Relaxed surfaces of FeCoSi2 (P21)

Miller indices refer to the conventional cell with roughly a = 4.4 Å, b = 4.4 Å, c = 4.5 Å, beta = 90.1°. A slab's termination, or an adsorbate's site, needn't be the most stable one. Unless it was free, the lattice is the bulk crystal's, which may come from another functional.

A (10-1) slab (6 Co, 6 Fe and 12 Si atoms, net moment 10.8 μB), relaxed in r2SCAN:
24
Lattice="4.4045 0 0 0 6.2218 0 0 0 23.0733" pbc="T T F"
Si 2.265 2.335 7.034
Fe 0.027 1.66 7.604
Si 3.112 5.988 7.691
Co 0.947 5.487 8.346
Co 3.143 3.891 8.515
Si 0.894 3.35 9.08
Fe 2.193 1.46 9.202
Si 0.072 0.757 9.821
Si 2.277 5.463 10.155
Si 3.088 2.92 10.723
Fe 0.003 4.757 10.775
Co 0.96 2.327 11.419
Co 3.162 0.788 11.654
Fe 2.205 4.579 12.298
Si 0.886 0.194 12.351
Si 0.075 3.873 12.919
Si 2.274 2.357 13.252
Fe 4.395 1.654 13.871
Si 3.096 5.986 13.993
Co 0.941 5.445 14.558
Co 3.149 3.849 14.727
Si 0.91 3.348 15.382
Fe 2.229 1.454 15.47
Si 0.063 0.779 16.04

A (10-1) slab with H2O added as an adsorbate (12 Co, 12 Fe, 2 H, 1 O and 24 Si atoms, net moment 21.7 μB), relaxed in r2SCAN with the first 24 atoms held:
51
Lattice="4.4045 6.2218 0 -4.4045 6.2218 0 0 0 23.0733" pbc="T T F"
Si -2.139 8.557 5.784
Si 2.265 8.557 5.784
Fe 0.027 1.66 6.354
Si -1.292 5.988 6.441
Si 3.112 5.988 6.441
Fe 0.027 7.882 6.354
Co -3.458 5.487 7.096
Co 0.947 5.487 7.096
Co -1.262 3.891 7.265
Co -1.262 10.113 7.265
Si 0.894 3.35 7.83
Si 0.894 9.572 7.83
Fe -2.212 7.682 7.952
Fe 2.193 7.682 7.952
Si 0.072 0.757 8.571
Si 0.072 6.979 8.571
Si -2.127 5.463 8.905
Si 2.277 5.463 8.905
Si -1.316 2.92 9.473
Fe 0.003 4.757 9.525
Si -1.316 9.142 9.473
Fe 0.003 10.979 9.525
Co 0.96 2.327 10.169
Co 0.96 8.548 10.169
Co -1.244 7.01 10.401
Co 3.169 7.009 10.41
Fe -2.209 4.578 11.038
Fe 2.218 4.578 11.047
Si -3.518 6.42 11.11
Si 0.887 6.414 11.096
Si 0.09 3.885 11.665
Si 0.066 10.089 11.677
Si -2.118 8.587 11.995
Si 2.268 8.57 12.003
Fe -0.015 7.875 12.613
Fe -0.002 1.66 12.672
Si -1.313 5.99 12.731
Si 3.098 5.981 12.73
Co -3.461 5.419 13.303
Co 0.938 5.455 13.296
Co -1.259 3.854 13.444
Co -1.269 10.074 13.506
Si 0.919 9.549 14.126
Si 0.899 3.408 14.232
Fe -2.222 7.678 14.199
Fe 2.251 7.668 14.211
Si 0.047 0.654 14.812
Si 0.059 7.011 14.777
O 0.366 3.654 16.222
H -0.12 4.497 16.259
H -0.256 2.94 16.458

A (10-1) slab with H2O added as an adsorbate (12 Co, 12 Fe, 2 H, 1 O and 24 Si atoms, net moment 21.2 μB), relaxed in r2SCAN with the first 24 atoms held:
51
Lattice="4.4045 6.2218 0 -4.4045 6.2218 0 0 0 23.0733" pbc="T T F"
Si -2.139 8.557 5.784
Si 2.265 8.557 5.784
Fe 0.027 1.66 6.354
Si -1.292 5.988 6.441
Si 3.112 5.988 6.441
Fe 0.027 7.882 6.354
Co -3.458 5.487 7.096
Co 0.947 5.487 7.096
Co -1.262 3.891 7.265
Co -1.262 10.113 7.265
Si 0.894 3.35 7.83
Si 0.894 9.572 7.83
Fe -2.212 7.682 7.952
Fe 2.193 7.682 7.952
Si 0.072 0.757 8.571
Si 0.072 6.979 8.571
Si -2.127 5.463 8.905
Si 2.277 5.463 8.905
Si -1.316 2.92 9.473
Fe 0.003 4.757 9.525
Si -1.316 9.142 9.473
Fe 0.003 10.979 9.525
Co 0.96 2.327 10.169
Co 0.96 8.548 10.169
Co -1.254 7.014 10.401
Co 3.169 7.013 10.419
Fe -2.2 4.571 11.04
Fe 2.197 4.575 11.024
Si -3.505 6.418 11.103
Si 0.873 6.423 11.086
Si 0.067 3.883 11.654
Si 0.063 10.081 11.664
Si -2.122 8.581 12.026
Si 2.256 8.563 12.019
Si 3.101 5.981 12.638
Fe -0.037 7.882 12.609
Fe 0.034 1.661 12.716
Si -1.32 6.001 12.758
Co -3.441 5.396 13.281
Co 0.959 5.498 13.258
Co -1.263 3.842 13.452
Co -1.255 10.094 13.48
Si 0.929 3.444 14.041
Si 0.9 9.529 14.127
Fe 2.279 7.673 14.183
Fe -2.278 7.656 14.327
Si -0.155 0.358 14.769
Si 0.121 7.009 14.75
O -2.322 7.963 16.541
H -1.436 7.62 16.744
H -2.263 8.918 16.675

A (10-1) slab (12 Co, 12 Fe and 24 Si atoms, net moment 21.6 μB), relaxed in r2SCAN with the first 24 atoms held:
48
Lattice="4.4045 6.2218 0 -4.4045 6.2218 0 0 0 23.0733" pbc="T T F"
Si -2.139 8.557 5.784
Si 2.265 8.557 5.784
Fe 0.027 1.66 6.354
Si -1.292 5.988 6.441
Si 3.112 5.988 6.441
Fe 0.027 7.882 6.354
Co -3.458 5.487 7.096
Co 0.947 5.487 7.096
Co -1.262 3.891 7.265
Co -1.262 10.113 7.265
Si 0.894 3.35 7.83
Si 0.894 9.572 7.83
Fe -2.212 7.682 7.952
Fe 2.193 7.682 7.952
Si 0.072 0.757 8.571
Si 0.072 6.979 8.571
Si -2.127 5.463 8.905
Si 2.277 5.463 8.905
Si -1.316 2.92 9.473
Fe 0.003 4.757 9.525
Si -1.316 9.142 9.473
Fe 0.003 10.979 9.525
Co 0.96 2.327 10.169
Co 0.96 8.548 10.169
Co -1.242 7.009 10.404
Co 3.162 7.009 10.404
Fe -2.201 4.58 11.048
Fe 2.208 4.579 11.049
Si -3.518 6.416 11.101
Si 0.887 6.415 11.101
Si 0.076 3.873 11.668
Si 0.075 10.094 11.67
Si -2.13 8.578 12.002
Si 2.273 8.578 12.003
Fe -0.01 1.654 12.62
Fe -0.01 7.876 12.621
Si -1.308 5.985 12.743
Si 3.097 5.986 12.743
Co -3.463 5.446 13.31
Co 0.941 5.445 13.309
Co -1.256 3.848 13.476
Co -1.257 10.07 13.478
Si 0.909 3.348 14.132
Si 0.911 9.571 14.132
Fe -2.175 7.676 14.221
Fe 2.229 7.675 14.222
Si 0.061 0.78 14.79
Si 0.063 7 14.79

A (10-1) slab with NH3 added as an adsorbate (12 Co, 12 Fe, 3 H, 1 N and 24 Si atoms, net moment 21.8 μB), relaxed in r2SCAN with the first 24 atoms held:
52
Lattice="4.4045 6.2218 0 -4.4045 6.2218 0 0 0 23.0733" pbc="T T F"
Si -2.139 8.557 5.784
Si 2.265 8.557 5.784
Fe 0.027 1.66 6.354
Si -1.292 5.988 6.441
Si 3.112 5.988 6.441
Fe 0.027 7.882 6.354
Co -3.458 5.487 7.096
Co 0.947 5.487 7.096
Co -1.262 3.891 7.265
Co -1.262 10.113 7.265
Si 0.894 3.35 7.83
Si 0.894 9.572 7.83
Fe -2.212 7.682 7.952
Fe 2.193 7.682 7.952
Si 0.072 0.757 8.571
Si 0.072 6.979 8.571
Si -2.127 5.463 8.905
Si 2.277 5.463 8.905
Si -1.316 2.92 9.473
Fe 0.003 4.757 9.525
Si -1.316 9.142 9.473
Fe 0.003 10.979 9.525
Co 0.96 2.327 10.169
Co 0.96 8.548 10.169
Co -1.246 7.01 10.398
Co 3.175 7.007 10.422
Fe -2.225 4.576 11.024
Fe 2.221 4.576 11.055
Si -3.507 6.423 11.113
Si 0.888 6.415 11.093
Si 0.088 3.904 11.654
Si 0.06 10.077 11.689
Si -2.103 8.595 11.991
Si 2.251 8.56 12.012
Fe -0.023 7.877 12.59
Fe 0.01 1.668 12.72
Si 3.142 5.944 12.697
Si -1.306 5.979 12.732
Co -3.452 5.4 13.296
Co 0.971 5.521 13.327
Co -1.231 3.835 13.421
Co -1.274 10.058 13.549
Si 0.961 9.533 14.118
Fe 2.268 7.61 14.198
Fe -2.302 7.663 14.156
Si 0.869 3.461 14.302
Si 0.007 0.531 14.838
Si -0.003 7.186 14.787
N 0.477 3.631 16.251
H 0.113 4.569 16.414
H -0.231 2.941 16.506
H 1.303 3.484 16.825

A (10-1) slab with NH3 added as an adsorbate (12 Co, 12 Fe, 3 H, 1 N and 24 Si atoms, net moment 20.9 μB), relaxed in r2SCAN with the first 24 atoms held:
52
Lattice="4.4045 6.2218 0 -4.4045 6.2218 0 0 0 23.0733" pbc="T T F"
Si -2.139 8.557 5.784
Si 2.265 8.557 5.784
Fe 0.027 1.66 6.354
Si -1.292 5.988 6.441
Si 3.112 5.988 6.441
Fe 0.027 7.882 6.354
Co -3.458 5.487 7.096
Co 0.947 5.487 7.096
Co -1.262 3.891 7.265
Co -1.262 10.113 7.265
Si 0.894 3.35 7.83
Si 0.894 9.572 7.83
Fe -2.212 7.682 7.952
Fe 2.193 7.682 7.952
Si 0.072 0.757 8.571
Si 0.072 6.979 8.571
Si -2.127 5.463 8.905
Si 2.277 5.463 8.905
Si -1.316 2.92 9.473
Fe 0.003 4.757 9.525
Si -1.316 9.142 9.473
Fe 0.003 10.979 9.525
Co 0.96 2.327 10.169
Co 0.96 8.548 10.169
Co -1.235 7.013 10.421
Co 3.15 7.015 10.402
Fe -2.213 4.574 11.02
Fe 2.21 4.569 11.039
Si -3.534 6.423 11.088
Si 0.902 6.417 11.102
Si 0.063 3.86 11.66
Si 0.065 10.107 11.656
Si -2.148 8.562 12.022
Si 2.281 8.578 12.036
Fe -0.034 1.664 12.603
Si -1.305 5.98 12.617
Fe 0.036 7.879 12.728
Si 3.086 6.005 12.764
Co 0.973 5.392 13.269
Co -3.443 5.512 13.268
Co -1.245 3.879 13.483
Co -1.258 10.059 13.455
Si 0.938 9.672 14.033
Si 0.901 3.308 14.127
Fe -2.124 7.673 14.188
Fe 2.118 7.659 14.354
Si 0.115 0.825 14.74
Si -0.186 6.518 14.755
N 2.017 7.908 16.471
H 2.713 8.603 16.725
H 1.11 8.21 16.813
H 2.262 7.042 16.937

A (10-1) slab with NH3 added as an adsorbate (12 Co, 12 Fe, 3 H, 1 N and 24 Si atoms, net moment 21.3 μB), relaxed in r2SCAN with the first 24 atoms held:
52
Lattice="4.4045 6.2218 0 -4.4045 6.2218 0 0 0 23.0733" pbc="T T F"
Si -2.139 8.557 5.784
Si 2.265 8.557 5.784
Fe 0.027 1.66 6.354
Si -1.292 5.988 6.441
Si 3.112 5.988 6.441
Fe 0.027 7.882 6.354
Co -3.458 5.487 7.096
Co 0.947 5.487 7.096
Co -1.262 3.891 7.265
Co -1.262 10.113 7.265
Si 0.894 3.35 7.83
Si 0.894 9.572 7.83
Fe -2.212 7.682 7.952
Fe 2.193 7.682 7.952
Si 0.072 0.757 8.571
Si 0.072 6.979 8.571
Si -2.127 5.463 8.905
Si 2.277 5.463 8.905
Si -1.316 2.92 9.473
Fe 0.003 4.757 9.525
Si -1.316 9.142 9.473
Fe 0.003 10.979 9.525
Co 0.96 2.327 10.169
Co 0.96 8.548 10.169
Co -1.243 7.003 10.397
Co 3.167 7.011 10.409
Fe 2.184 4.576 11.026
Fe -2.172 4.568 11.061
Si -3.512 6.407 11.107
Si 0.891 6.42 11.092
Si 0.045 3.879 11.71
Si 0.088 10.104 11.652
Si -2.125 8.575 11.976
Si 2.285 8.609 12.021
Fe -0.005 1.666 12.637
Fe -0.02 7.866 12.594
Si 3.108 5.978 12.715
Si -1.299 5.96 12.756
Co -3.47 5.434 13.302
Co 0.959 5.467 13.284
Co -1.256 10.061 13.43
Co -1.258 3.855 13.665
Si 0.99 3.36 14.054
Si 0.827 9.514 14.117
Fe 2.222 7.639 14.189
Fe -2.18 7.661 14.19
Si 0.059 0.735 14.79
Si 0.068 7.049 14.783
N -1.247 4.137 15.807
H -2.027 4.759 16
H -0.409 4.595 16.155
H -1.389 3.279 16.332
